Relaxed point defects in TaNb2W2 (Cmcm)

Each is one defect in a periodic cell, named by the atoms that it adds and removes. Nearby atoms may have rearranged, and its site needn't be the most stable one. Unless it was free, the lattice is the bulk crystal's, which may come from another functional.

Cu in place of one Ta atom (CuNb24Ta11W24), relaxed in r2SCAN:
60
Lattice="-9.7071 0 0 3.2357 0 9.198 8.0893 11.445 0" pbc="T T T"
W -1.608 1.161 1.149
Ta -3.216 3.384 1.148
Nb -1.6 5.777 1.142
W -3.235 8.034 1.147
Nb 4.851 10.286 1.149
W -4.85 1.132 1.15
W -8.093 1.165 1.154
Ta -6.48 3.381 1.156
Cu -0.001 3.4 1.151
Nb -4.847 5.777 1.15
Nb 1.608 5.766 1.163
W 0.006 8.028 1.152
W 3.244 8.031 1.153
Nb -1.614 10.328 1.15
Nb 1.629 10.294 1.155
Nb -6.472 1.147 3.449
Nb -3.227 1.143 3.439
Nb 0.004 1.169 3.419
W -1.605 3.42 3.432
W 1.616 3.416 3.437
Nb -3.226 5.658 3.443
Nb 0.006 5.662 3.424
Ta -1.615 8.065 3.435
W 0.003 10.33 3.438
W 6.477 10.328 3.433
W -4.85 3.406 3.454
Nb 3.237 5.652 3.455
Ta 1.621 8.054 3.454
Ta 4.858 8.056 3.462
W 3.24 10.315 3.456
W -1.614 1.138 5.734
W 1.62 1.156 5.749
Ta -3.231 3.38 5.75
Ta -0.003 3.381 5.721
Nb -1.61 5.766 5.72
W 0.005 8.04 5.75
W 6.477 8.031 5.746
Nb 8.094 10.317 5.738
W -4.85 1.138 5.767
Ta 3.248 3.378 5.78
Nb 1.621 5.757 5.754
Nb 4.854 5.763 5.779
W 3.238 8.032 5.754
Nb 1.619 10.316 5.758
Nb 4.858 10.306 5.754
W -1.614 3.408 8.047
Nb 0.01 5.657 8.044
Ta 8.092 8.06 8.035
W 6.477 10.315 8.046
Nb -3.235 1.144 8.059
Nb 0.01 1.148 8.052
Nb 3.238 1.169 8.082
W 1.627 3.421 8.064
W 4.849 3.414 8.069
Nb 3.239 5.66 8.077
Nb 6.471 5.655 8.061
Ta 1.624 8.063 8.054
Ta 4.858 8.053 8.059
W 3.239 10.326 8.07
W 9.712 10.332 8.058

Cu in place of one Nb atom (CuNb23Ta12W24), relaxed in r2SCAN:
60
Lattice="-9.7071 0 0 3.2357 0 9.198 8.0893 11.445 0" pbc="T T T"
W -8.09 1.138 1.149
W -1.619 1.137 1.149
Ta 0.014 3.384 1.146
Cu 1.62 5.737 1.15
Nb -1.581 5.779 1.149
W 0.008 8.009 1.148
Nb -1.623 10.317 1.147
W -4.852 1.135 1.151
Ta -6.483 3.38 1.154
Ta -3.237 3.391 1.151
Nb -4.891 5.781 1.151
W -3.235 8.033 1.151
W 3.228 8.014 1.15
Nb 1.618 10.289 1.151
Nb 4.859 10.326 1.151
Nb -6.473 1.144 3.446
Nb 0 1.152 3.445
W -1.616 3.425 3.446
W 1.618 3.418 3.443
Nb -3.238 5.681 3.439
Nb 0.004 5.658 3.43
Nb 3.239 5.653 3.43
Ta 1.619 8.041 3.429
Ta -1.615 8.066 3.441
Ta 4.848 8.062 3.445
W 0.005 10.305 3.434
W 3.233 10.303 3.443
Nb -3.237 1.149 3.459
W -4.859 3.428 3.452
W 6.471 10.319 3.451
W -4.855 1.125 5.748
W 1.617 1.13 5.746
Ta 0.001 3.397 5.734
Ta 3.235 3.397 5.748
Nb -1.62 5.79 5.75
Nb 1.611 5.783 5.724
W 0.001 8.025 5.737
W 3.238 8.01 5.749
Nb 1.621 10.298 5.743
Nb 8.089 10.306 5.746
W -1.62 1.135 5.752
Ta -3.241 3.394 5.766
Nb 4.858 5.782 5.772
W 6.474 8.026 5.76
Nb 4.854 10.298 5.756
Nb 0.001 1.152 8.041
Nb 3.237 1.15 8.045
W 1.62 3.428 8.048
W 9.709 10.319 8.045
Nb -3.236 1.144 8.057
W -1.622 3.426 8.051
W 4.852 3.417 8.055
Nb 0.003 5.68 8.06
Nb 3.233 5.654 8.065
Nb 6.468 5.654 8.07
Ta 4.854 8.041 8.067
Ta 1.624 8.059 8.051
Ta 8.086 8.068 8.057
W 3.241 10.301 8.057
W 6.469 10.306 8.061

Cu in place of one W atom (CuNb24Ta12W23), relaxed in r2SCAN:
60
Lattice="-9.7071 0 0 3.2357 0 9.198 8.0893 11.445 0" pbc="T T T"
Cu -8.088 1.132 1.15
W -4.868 1.128 1.149
Ta -0.01 3.374 1.149
Nb -4.848 5.786 1.149
Nb -1.624 5.779 1.148
W -3.237 8.028 1.148
W 0.002 8.04 1.149
Nb -1.62 10.304 1.149
Nb 4.854 10.307 1.148
W -1.606 1.127 1.151
Ta -6.464 3.378 1.153
Ta -3.236 3.376 1.151
Nb 1.616 5.764 1.151
W 3.236 8.031 1.15
Nb 1.622 10.305 1.15
Nb -6.471 1.141 3.439
Nb -3.237 1.139 3.447
Nb 0.002 1.142 3.442
W -4.858 3.406 3.448
W -1.615 3.408 3.444
W 1.618 3.401 3.438
Nb 0 5.663 3.437
Nb 3.236 5.66 3.446
Ta -1.617 8.073 3.441
Ta 1.615 8.073 3.445
W 0.001 10.325 3.43
W 3.232 10.322 3.447
W 6.477 10.319 3.441
Nb -3.236 5.666 3.457
Ta 4.853 8.067 3.455
W -1.618 1.13 5.749
W 1.614 1.132 5.729
Ta 0.002 3.373 5.74
Ta 3.237 3.362 5.75
Nb -1.617 5.779 5.744
Nb 1.62 5.78 5.749
W 0.001 8.039 5.745
W 3.234 8.038 5.75
W 6.472 8.034 5.75
Nb 1.618 10.321 5.748
Nb 8.09 10.311 5.739
W -4.852 1.128 5.769
Ta -3.235 3.372 5.759
Nb 4.853 5.775 5.753
Nb 4.852 10.311 5.757
Nb 0.001 5.668 8.038
Ta 1.619 8.074 8.049
Ta 8.089 8.068 8.042
W 9.712 10.322 8.049
Nb -3.239 1.141 8.057
Nb 0.001 1.14 8.051
Nb 3.235 1.141 8.06
W -1.622 3.412 8.055
W 1.621 3.404 8.05
W 4.852 3.398 8.062
Nb 3.237 5.661 8.058
Nb 6.471 5.659 8.057
Ta 4.852 8.07 8.057
W 3.237 10.324 8.068
W 6.467 10.319 8.054

Y in place of one Ta atom (Nb24Ta11W24Y), relaxed in r2SCAN:
60
Lattice="-9.7071 0 0 3.2357 0 9.198 8.0893 11.445 0" pbc="T T T"
W -8.046 1.084 1.148
Ta -6.442 3.369 1.15
Nb 1.658 5.864 1.148
W 3.241 8.033 1.15
W -4.849 1.119 1.151
W -1.655 1.076 1.156
Ta -3.256 3.367 1.154
Y 0.005 3.461 1.151
Nb -4.85 5.777 1.151
Nb -1.655 5.861 1.153
W -3.233 8.036 1.152
W 0.002 8.056 1.152
Nb -1.612 10.305 1.151
Nb 1.624 10.299 1.151
Nb 4.855 10.292 1.151
Nb 3.24 5.674 3.445
Nb -6.465 1.132 3.453
Nb -3.231 1.126 3.455
Nb 0.003 1.138 3.457
W -4.85 3.402 3.451
W -1.657 3.413 3.516
W 1.666 3.415 3.517
Nb -3.232 5.668 3.457
Nb 0.005 5.687 3.488
Ta -1.615 8.073 3.46
Ta 1.622 8.075 3.458
Ta 4.856 8.058 3.457
W 0.004 10.32 3.457
W 3.242 10.312 3.455
W 6.477 10.31 3.455
W -4.85 1.116 5.743
Ta 3.246 3.379 5.742
Nb 1.622 5.794 5.75
Nb 4.859 5.788 5.737
W 3.24 8.041 5.749
Nb 4.858 10.297 5.749
Nb 8.092 10.304 5.747
W -1.613 1.115 5.757
W 1.621 1.117 5.752
Ta -3.229 3.376 5.75
Ta 0.002 3.378 5.759
Nb -1.612 5.79 5.763
W 0.004 8.043 5.751
W 6.476 8.039 5.75
Nb 1.622 10.307 5.754
Nb -3.231 1.132 8.046
Nb 3.24 1.139 8.045
W -1.613 3.402 8.05
W 1.578 3.414 7.983
W 4.9 3.416 7.983
Nb 3.24 5.687 8.012
Nb 6.476 5.671 8.046
Ta 1.62 8.075 8.042
Ta 4.858 8.072 8.041
Ta 8.091 8.059 8.042
W 3.239 10.32 8.042
W 6.478 10.312 8.044
W 9.712 10.311 8.046
Nb 0.004 1.127 8.05
Nb 0.004 5.672 8.054

Y in place of one Nb atom (Nb23Ta12W24Y), relaxed in r2SCAN:
60
Lattice="-9.7071 0 0 3.2357 0 9.198 8.0893 11.445 0" pbc="T T T"
Nb -1.623 5.783 1.148
Y 1.617 5.767 1.15
W -3.237 8.041 1.149
W -0.045 8.113 1.149
W 3.278 8.123 1.148
Nb -1.622 10.311 1.148
Nb 1.615 10.322 1.149
Nb 4.858 10.319 1.15
W -8.089 1.12 1.151
W -4.851 1.126 1.151
W -1.621 1.126 1.15
Ta -6.431 3.325 1.15
Ta -0.034 3.317 1.152
Ta -3.235 3.378 1.15
Nb -4.847 5.79 1.15
Nb -3.24 5.665 3.446
Ta 1.616 8.083 3.449
Nb -6.469 1.137 3.462
Nb -3.234 1.144 3.458
Nb -0.001 1.132 3.458
W -4.849 3.404 3.454
W -1.621 3.398 3.456
W 1.618 3.396 3.457
Nb -0.037 5.646 3.519
Nb 3.279 5.65 3.512
Ta -1.621 8.073 3.454
Ta 4.853 8.077 3.451
W 0.002 10.32 3.459
W 3.236 10.325 3.457
W 6.471 10.315 3.456
W -1.619 1.124 5.749
W 1.617 1.124 5.746
Ta -3.235 3.371 5.744
Nb -1.618 5.78 5.748
Nb 1.612 5.775 5.744
W 3.236 8.038 5.747
W 6.471 8.042 5.744
Nb 1.617 10.302 5.746
Nb 8.089 10.308 5.748
W -4.854 1.124 5.753
Ta 0.002 3.37 5.755
Ta 3.238 3.37 5.75
Nb 4.859 5.779 5.754
W 0 8.041 5.753
Nb 4.854 10.305 5.75
Nb -3.235 1.138 8.039
Nb 0.002 1.145 8.041
Nb 3.233 1.131 8.04
W -1.614 3.404 8.043
W 1.615 3.399 8.046
W 4.854 3.396 8.043
Nb 6.511 5.648 7.981
Nb 3.193 5.65 7.983
Ta 1.615 8.071 8.044
Ta 4.85 8.084 8.047
Ta 8.089 8.079 8.042
W 3.236 10.319 8.036
W 6.471 10.327 8.038
W 9.707 10.313 8.04
Nb 0.002 5.665 8.051

Y in place of one W atom (Nb24Ta12W23Y), relaxed in r2SCAN:
60
Lattice="-9.7071 0 0 3.2357 0 9.198 8.0893 11.445 0" pbc="T T T"
W -4.84 1.135 1.149
Ta -6.407 3.458 1.148
Nb 1.674 10.226 1.148
Y -8.086 1.086 1.151
W -1.624 1.133 1.154
Ta -3.23 3.398 1.152
Ta -0.058 3.453 1.154
Nb -4.84 5.803 1.152
Nb -1.623 5.8 1.15
Nb 1.619 5.786 1.151
W -3.234 8.03 1.151
W 0.006 8.017 1.15
W 3.241 8.032 1.153
Nb -1.663 10.223 1.154
Nb 4.858 10.305 1.152
Nb -3.232 1.147 3.449
W 1.621 3.413 3.448
Nb -6.415 1.144 3.512
Nb -0.046 1.145 3.513
W -4.846 3.433 3.451
W -1.616 3.427 3.456
Nb -3.234 5.672 3.461
Nb 0.004 5.67 3.458
Nb 3.244 5.674 3.457
Ta -1.615 8.057 3.463
Ta 1.623 8.055 3.46
Ta 4.858 8.07 3.461
W 0.004 10.307 3.454
W 3.244 10.31 3.456
W 6.475 10.309 3.456
W -4.849 1.136 5.746
Ta -3.231 3.398 5.741
Ta 3.241 3.396 5.749
Nb 1.623 5.781 5.743
W 0.004 8.035 5.742
Nb 1.623 10.292 5.749
Nb 4.859 10.297 5.741
W -1.615 1.137 5.752
W 1.62 1.132 5.753
Ta 0.006 3.398 5.761
Nb -1.613 5.791 5.751
Nb 4.858 5.781 5.757
W 3.241 8.031 5.756
W 6.476 8.03 5.753
Nb 8.092 10.298 5.76
Nb -3.183 1.147 7.989
Nb 3.187 1.143 7.988
W -1.612 3.435 8.047
W 1.617 3.426 8.046
Nb 0.003 5.673 8.039
Nb 3.237 5.666 8.042
Nb 6.479 5.676 8.044
Ta 1.62 8.055 8.039
Ta 4.857 8.056 8.04
Ta 8.093 8.072 8.041
W 3.243 10.307 8.044
W 6.477 10.313 8.045
W 9.71 10.308 8.045
Nb 0.005 1.148 8.052
W 4.858 3.412 8.052

Sr in place of one Ta atom (Nb24SrTa11W24), relaxed in r2SCAN:
60
Lattice="-9.7071 0 0 3.2357 0 9.198 8.0893 11.445 0" pbc="T T T"
W -8.048 1.082 1.144
W -4.853 1.11 1.149
Ta -6.43 3.359 1.149
Nb -4.854 5.774 1.149
Nb 1.659 5.875 1.145
W 3.238 8.028 1.148
Nb 1.621 10.29 1.149
W -1.659 1.074 1.157
Ta -3.275 3.358 1.151
Sr 0.002 3.547 1.152
Nb -1.669 5.88 1.152
W -3.239 8.035 1.15
W -0.003 8.055 1.15
Nb -1.616 10.308 1.15
Nb 4.849 10.281 1.15
Nb 3.236 5.668 3.44
Nb -6.469 1.123 3.45
Nb -3.234 1.117 3.45
Nb -0.001 1.131 3.455
W -4.852 3.394 3.451
W -1.673 3.405 3.533
W 1.676 3.406 3.533
Nb -3.236 5.665 3.454
Nb 0 5.698 3.509
Ta -1.621 8.074 3.459
Ta 1.62 8.073 3.457
Ta 4.851 8.053 3.458
W -0.001 10.318 3.453
W 3.237 10.305 3.455
W 6.474 10.306 3.453
W -4.853 1.107 5.742
Ta -3.233 3.372 5.748
Ta 3.244 3.371 5.741
Nb 4.855 5.784 5.733
W 3.235 8.038 5.748
W 6.472 8.036 5.748
Nb 4.854 10.291 5.747
Nb 8.089 10.301 5.745
W -1.615 1.107 5.755
W 1.618 1.111 5.751
Ta -0.004 3.37 5.757
Nb -1.617 5.787 5.763
Nb 1.616 5.789 5.75
W 0 8.043 5.751
Nb 1.618 10.306 5.754
Nb -3.236 1.122 8.045
Nb 3.236 1.132 8.045
W -1.619 3.395 8.046
W 1.561 3.407 7.965
W 4.909 3.405 7.965
Nb 3.234 5.698 7.987
Nb 6.47 5.666 8.045
Ta 1.615 8.076 8.041
Ta 4.855 8.069 8.038
Ta 8.086 8.056 8.038
W 3.235 10.317 8.042
W 6.473 10.305 8.04
W 9.708 10.308 8.046
Nb 0.002 1.117 8.051
Nb -0.001 5.669 8.056

Sr in place of one Nb atom (Nb23SrTa12W24), relaxed in r2SCAN:
60
Lattice="-9.7071 0 0 3.2357 0 9.198 8.0893 11.445 0" pbc="T T T"
Nb -4.833 5.797 1.147
W 3.29 8.147 1.15
W -8.084 1.12 1.152
W -4.844 1.13 1.151
W -1.616 1.13 1.153
Ta -6.424 3.312 1.151
Ta -0.03 3.303 1.154
Ta -3.232 3.379 1.151
Sr 1.618 5.748 1.152
Nb -1.631 5.789 1.154
W -3.233 8.044 1.151
W -0.05 8.133 1.152
Nb -1.621 10.317 1.151
Nb 1.62 10.329 1.151
Nb 4.865 10.33 1.15
Nb -3.239 5.67 3.446
Nb -6.463 1.136 3.465
Nb -3.229 1.149 3.461
Nb 0.002 1.13 3.463
W -4.846 3.41 3.454
W -1.614 3.401 3.457
W 1.624 3.379 3.473
Nb -0.037 5.644 3.533
Nb 3.286 5.644 3.507
Ta -1.617 8.076 3.457
Ta 1.62 8.103 3.461
Ta 4.853 8.08 3.451
W 0.006 10.324 3.463
W 3.24 10.33 3.46
W 6.476 10.318 3.458
W -1.615 1.126 5.75
W 1.622 1.125 5.75
Ta -3.229 3.376 5.742
Nb 1.617 5.777 5.74
W 3.24 8.038 5.75
W 6.475 8.045 5.744
Nb 1.621 10.304 5.75
Nb 4.858 10.309 5.748
W -4.849 1.125 5.753
Ta 0.005 3.375 5.759
Ta 3.242 3.374 5.75
Nb -1.614 5.782 5.751
Nb 4.863 5.782 5.76
W 0.003 8.043 5.757
Nb 8.093 10.311 5.752
Nb -3.228 1.137 8.036
Nb 3.236 1.129 8.039
Nb 0.007 1.15 8.04
W -1.61 3.408 8.043
W 1.622 3.404 8.049
W 4.859 3.379 8.029
Nb 3.195 5.644 7.987
Nb 6.518 5.645 7.973
Ta 1.622 8.072 8.047
Ta 4.853 8.103 8.038
Ta 8.092 8.084 8.044
W 3.241 10.323 8.037
W 6.474 10.333 8.037
W 9.71 10.316 8.042
Nb 0.009 5.67 8.055

Sr in place of one W atom (Nb24SrTa12W23), relaxed in r2SCAN:
60
Lattice="-9.7071 0 0 3.2357 0 9.198 8.0893 11.445 0" pbc="T T T"
W -4.819 1.135 1.149
Ta -6.405 3.457 1.147
Nb 1.679 10.219 1.148
Sr -8.089 1.063 1.151
W -1.645 1.135 1.155
Ta -3.232 3.403 1.152
Ta -0.062 3.455 1.155
Nb -4.838 5.808 1.15
Nb -1.626 5.802 1.152
Nb 1.619 5.781 1.151
W -3.233 8.03 1.152
W 0.006 8.017 1.151
W 3.241 8.031 1.152
Nb -1.665 10.219 1.154
Nb 4.859 10.303 1.152
W -4.848 3.435 3.448
Nb -6.41 1.145 3.516
Nb -3.232 1.148 3.453
Nb -0.05 1.147 3.524
W -1.615 3.43 3.457
W 1.621 3.429 3.462
Nb -3.234 5.674 3.461
Nb 0.003 5.673 3.46
Nb 3.245 5.677 3.455
Ta -1.614 8.054 3.464
Ta 1.624 8.052 3.459
Ta 4.858 8.07 3.46
W 0.006 10.288 3.476
W 3.242 10.31 3.454
W 6.479 10.31 3.455
W -4.849 1.137 5.748
Ta -3.231 3.402 5.738
Ta 3.24 3.399 5.748
Nb 1.623 5.782 5.745
W 0.005 8.033 5.745
Nb 1.624 10.292 5.749
Nb 4.86 10.296 5.737
W -1.615 1.139 5.752
W 1.62 1.135 5.752
Ta 0.004 3.402 5.764
Nb -1.612 5.792 5.752
Nb 4.857 5.783 5.753
W 3.241 8.029 5.755
W 6.476 8.029 5.753
Nb 8.092 10.297 5.764
Nb -3.18 1.149 7.98
Nb 0.005 1.148 8.049
Nb 3.181 1.144 7.981
W -1.613 3.438 8.048
W 1.617 3.429 8.048
W 4.856 3.428 8.037
Nb 0.003 5.675 8.04
Nb 3.237 5.669 8.042
Nb 6.479 5.68 8.042
Ta 1.62 8.051 8.04
Ta 4.858 8.053 8.039
Ta 8.093 8.072 8.041
W 3.244 10.288 8.024
W 6.474 10.313 8.045
W 9.712 10.309 8.048

Ca in place of one Ta atom (CaNb24Ta11W24), relaxed in r2SCAN:
60
Lattice="-9.7071 0 0 3.2357 0 9.198 8.0893 11.445 0" pbc="T T T"
W -8.049 1.093 1.148
W -3.233 8.038 1.149
Nb 4.853 10.282 1.15
W -4.85 1.119 1.152
W -1.654 1.087 1.156
Ta -6.445 3.367 1.152
Ta -3.251 3.368 1.152
Ca 0.001 3.477 1.152
Nb -4.848 5.777 1.15
Nb -1.651 5.87 1.151
Nb 1.655 5.865 1.152
W 3.245 8.034 1.151
W 0.003 8.055 1.153
Nb -1.612 10.312 1.15
Nb 1.625 10.292 1.153
Nb 0.002 1.147 3.446
Nb 3.241 5.67 3.447
W 6.478 10.314 3.45
Nb -6.466 1.132 3.453
Nb -3.23 1.123 3.451
W -4.85 3.399 3.451
W -1.662 3.415 3.518
W 1.67 3.415 3.519
Nb -3.23 5.667 3.454
Nb 0.005 5.681 3.48
Ta -1.614 8.073 3.454
Ta 1.624 8.07 3.461
Ta 4.857 8.054 3.462
W 0.003 10.323 3.453
W 3.241 10.31 3.459
W -4.85 1.114 5.748
Ta -3.229 3.373 5.75
Ta -0.001 3.375 5.75
Nb 4.858 5.783 5.746
W 6.477 8.037 5.748
Nb 8.092 10.307 5.742
W -1.613 1.114 5.754
W 1.62 1.122 5.751
Ta 3.248 3.376 5.751
Nb -1.611 5.787 5.753
Nb 1.623 5.786 5.752
W 0.005 8.045 5.75
W 3.24 8.04 5.751
Nb 1.622 10.309 5.757
Nb 4.859 10.296 5.751
Nb -3.233 1.13 8.05
W 1.572 3.416 7.981
W 4.904 3.415 7.983
Nb 0.005 5.671 8.05
Nb 3.241 5.68 8.021
Nb 6.475 5.667 8.049
Ta 1.622 8.074 8.042
Ta 4.859 8.066 8.044
Ta 8.091 8.056 8.035
W 3.238 10.322 8.049
W 6.478 10.311 8.041
W 9.712 10.316 8.047
Nb 0.004 1.126 8.051
Nb 3.238 1.147 8.055
W -1.614 3.4 8.051

Ca in place of one Nb atom (CaNb23Ta12W24), relaxed in r2SCAN:
60
Lattice="-9.7071 0 0 3.2357 0 9.198 8.0893 11.445 0" pbc="T T T"
W -8.089 1.121 1.15
W -1.622 1.127 1.15
Ta -0.023 3.32 1.149
Nb -4.851 5.794 1.147
W -3.236 8.044 1.149
W -0.04 8.107 1.149
Nb -1.624 10.316 1.147
Nb 4.859 10.327 1.15
W -4.85 1.128 1.151
Ta -6.441 3.326 1.151
Ta -3.237 3.377 1.15
Nb -1.621 5.788 1.152
Ca 1.616 5.755 1.151
W 3.274 8.116 1.15
Nb 1.616 10.318 1.15
Nb -3.242 5.669 3.446
Ta 1.617 8.082 3.447
Ta 4.85 8.076 3.45
Nb -6.47 1.138 3.46
Nb -3.235 1.146 3.461
Nb -0.002 1.135 3.456
W -4.851 3.409 3.455
W -1.62 3.401 3.454
W 1.617 3.397 3.456
Nb -0.036 5.643 3.514
Nb 3.281 5.642 3.495
Ta -1.62 8.073 3.452
W 0.003 10.318 3.455
W 3.235 10.321 3.457
W 6.471 10.316 3.457
W -1.62 1.124 5.75
W 1.617 1.123 5.746
Ta -3.235 3.374 5.748
Ta 3.237 3.375 5.749
Nb -1.618 5.782 5.749
Nb 1.611 5.778 5.735
W 3.236 8.03 5.749
W 6.472 8.04 5.746
Nb 1.618 10.301 5.746
Nb 8.089 10.309 5.748
W -4.854 1.121 5.752
Ta 0.001 3.375 5.751
Nb 4.861 5.782 5.762
W 0 8.039 5.751
Nb 4.854 10.304 5.752
Nb -3.235 1.138 8.041
Nb 0.002 1.148 8.038
Nb 3.233 1.133 8.039
W -1.615 3.408 8.043
W 1.616 3.404 8.045
W 4.853 3.396 8.041
Nb 3.193 5.64 7.998
Nb 6.51 5.643 7.987
Ta 1.619 8.068 8.046
Ta 8.088 8.081 8.045
W 3.238 10.315 8.04
W 6.47 10.324 8.041
W 9.707 10.314 8.039
Nb 0.005 5.669 8.053
Ta 4.852 8.082 8.051

Ca in place of one W atom (CaNb24Ta12W23), relaxed in r2SCAN:
60
Lattice="-9.7071 0 0 3.2357 0 9.198 8.0893 11.445 0" pbc="T T T"
W -4.845 1.129 1.147
Ta -6.417 3.441 1.148
Nb -4.844 5.801 1.149
Nb -1.628 5.795 1.149
W -3.238 8.026 1.15
W 0.002 8.02 1.149
Nb 1.662 10.235 1.147
Nb 4.854 10.303 1.15
Ca -8.09 1.09 1.15
W -1.627 1.129 1.153
Ta -3.235 3.391 1.15
Ta -0.054 3.44 1.151
Nb 1.615 5.779 1.15
W 3.236 8.03 1.151
Nb -1.66 10.235 1.151
Nb -3.237 1.144 3.449
W -4.851 3.427 3.45
Nb -6.427 1.143 3.5
Nb -0.043 1.144 3.506
W -1.619 3.422 3.454
W 1.618 3.416 3.45
Nb -3.237 5.669 3.46
Nb -0.001 5.669 3.453
Nb 3.24 5.671 3.453
Ta -1.619 8.057 3.457
Ta 1.618 8.056 3.455
Ta 4.854 8.067 3.459
W 0 10.302 3.454
W 3.237 10.31 3.453
W 6.473 10.308 3.452
W 1.616 1.131 5.746
Ta -3.234 3.394 5.741
Ta 3.237 3.388 5.747
Nb -1.616 5.787 5.748
Nb 1.619 5.781 5.745
W 0 8.032 5.743
Nb 1.618 10.295 5.748
Nb 4.854 10.295 5.741
W -4.853 1.132 5.75
W -1.619 1.134 5.75
Ta 0.001 3.394 5.758
Nb 4.853 5.78 5.753
W 3.235 8.029 5.752
W 6.472 8.028 5.752
Nb 8.088 10.296 5.757
Nb -3.194 1.145 7.993
Nb 0.002 1.144 8.049
Nb 3.191 1.141 7.997
W -1.616 3.43 8.047
W 1.614 3.421 8.045
W 4.853 3.413 8.047
Nb -0.001 5.671 8.037
Nb 3.233 5.665 8.044
Nb 6.474 5.673 8.044
Ta 1.616 8.056 8.04
Ta 4.853 8.056 8.042
Ta 8.088 8.069 8.04
W 3.238 10.301 8.042
W 6.47 10.311 8.045
W 9.707 10.308 8.045

V in place of one Ta atom (Nb24Ta11VW24), relaxed in r2SCAN:
60
Lattice="-9.7071 0 0 3.2357 0 9.198 8.0893 11.445 0" pbc="T T T"
W -1.594 1.167 1.149
Ta -3.224 3.384 1.148
Nb -1.597 5.745 1.148
Nb -4.853 5.78 1.15
W -3.234 8.035 1.148
W 0.001 8.026 1.15
Nb -1.618 10.311 1.149
Nb 4.855 10.31 1.149
W -4.855 1.137 1.15
W -8.115 1.165 1.151
V 0.001 3.347 1.15
Ta -6.48 3.383 1.152
Nb 1.597 5.742 1.152
W 3.235 8.035 1.15
Nb 1.616 10.307 1.15
Nb -6.474 1.147 3.448
Nb -3.233 1.149 3.446
Nb 0 1.15 3.441
W -4.854 3.413 3.449
W -1.597 3.409 3.419
W 1.596 3.407 3.422
Nb -3.232 5.662 3.443
Nb 0 5.653 3.433
Nb 3.233 5.659 3.449
Ta -1.619 8.062 3.441
Ta 1.616 8.059 3.446
Ta 4.852 8.066 3.448
W 0 10.318 3.444
W 3.236 10.319 3.448
W 6.472 10.321 3.444
W -1.619 1.138 5.745
W 1.617 1.138 5.749
Ta -3.235 3.382 5.749
Ta 0.002 3.381 5.743
Nb -1.618 5.774 5.74
Nb 1.617 5.769 5.749
W 0.001 8.031 5.747
W 3.236 8.03 5.75
W 6.472 8.032 5.748
Nb 1.618 10.305 5.749
Nb 4.854 10.308 5.749
Nb 8.09 10.307 5.747
W -4.854 1.137 5.754
Ta 3.235 3.38 5.755
Nb 4.852 5.774 5.757
W -1.619 3.414 8.049
Nb 0.003 5.661 8.05
Ta 8.088 8.066 8.049
W 6.472 10.319 8.049
W 9.708 10.321 8.05
Nb -3.238 1.148 8.053
Nb 0.002 1.149 8.05
Nb 3.235 1.149 8.057
W 1.638 3.408 8.076
W 4.832 3.408 8.08
Nb 3.237 5.653 8.064
Nb 6.468 5.661 8.055
Ta 1.618 8.061 8.052
Ta 4.853 8.06 8.054
W 3.236 10.317 8.054

V in place of one Nb atom (Nb23Ta12VW24, net moment 1.3 μB), relaxed in r2SCAN:
60
Lattice="-9.7071 0 0 3.2357 0 9.198 8.0893 11.445 0" pbc="T T T"
W -8.091 1.134 1.149
W -1.618 1.132 1.149
Ta 0.015 3.402 1.148
Nb -1.596 5.779 1.147
V 1.617 5.802 1.15
W -3.235 8.031 1.149
W 0.015 8.007 1.148
Nb -1.617 10.304 1.147
W -4.855 1.13 1.152
Ta -6.485 3.401 1.152
Ta -3.236 3.381 1.15
Nb -4.877 5.779 1.153
W 3.222 8.008 1.15
Nb 1.619 10.297 1.15
Nb 4.853 10.303 1.151
Nb -6.472 1.144 3.447
Nb 0 1.147 3.445
W -1.617 3.416 3.446
W 1.617 3.426 3.437
Nb -3.235 5.667 3.447
Nb 0.016 5.665 3.42
Nb 3.221 5.664 3.426
Ta 1.618 8.047 3.431
Ta -1.617 8.061 3.444
Ta 4.851 8.059 3.449
W 0.003 10.312 3.443
W 3.236 10.309 3.448
W 6.472 10.314 3.449
Nb -3.235 1.142 3.452
W -4.856 3.416 3.451
W 1.618 1.133 5.745
Ta 0.002 3.388 5.74
Ta 3.236 3.39 5.748
Nb -1.619 5.782 5.749
Nb 1.617 5.781 5.74
W 0.001 8.027 5.741
W 3.237 8.023 5.749
Nb 1.619 10.299 5.745
Nb 8.089 10.301 5.747
W -4.855 1.131 5.752
W -1.619 1.132 5.75
Ta -3.237 3.386 5.758
Nb 4.854 5.781 5.758
W 6.472 8.027 5.755
Nb 4.853 10.298 5.753
Nb 0 1.143 8.047
Nb 3.235 1.147 8.048
W 1.619 3.417 8.047
Ta 1.619 8.06 8.047
W 9.708 10.314 8.046
Nb -3.236 1.143 8.054
W -1.62 3.416 8.052
W 4.853 3.425 8.061
Nb 0 5.667 8.052
Nb 3.252 5.666 8.071
Nb 6.456 5.664 8.078
Ta 4.854 8.046 8.066
Ta 8.087 8.061 8.052
W 3.238 10.311 8.051
W 6.471 10.309 8.053
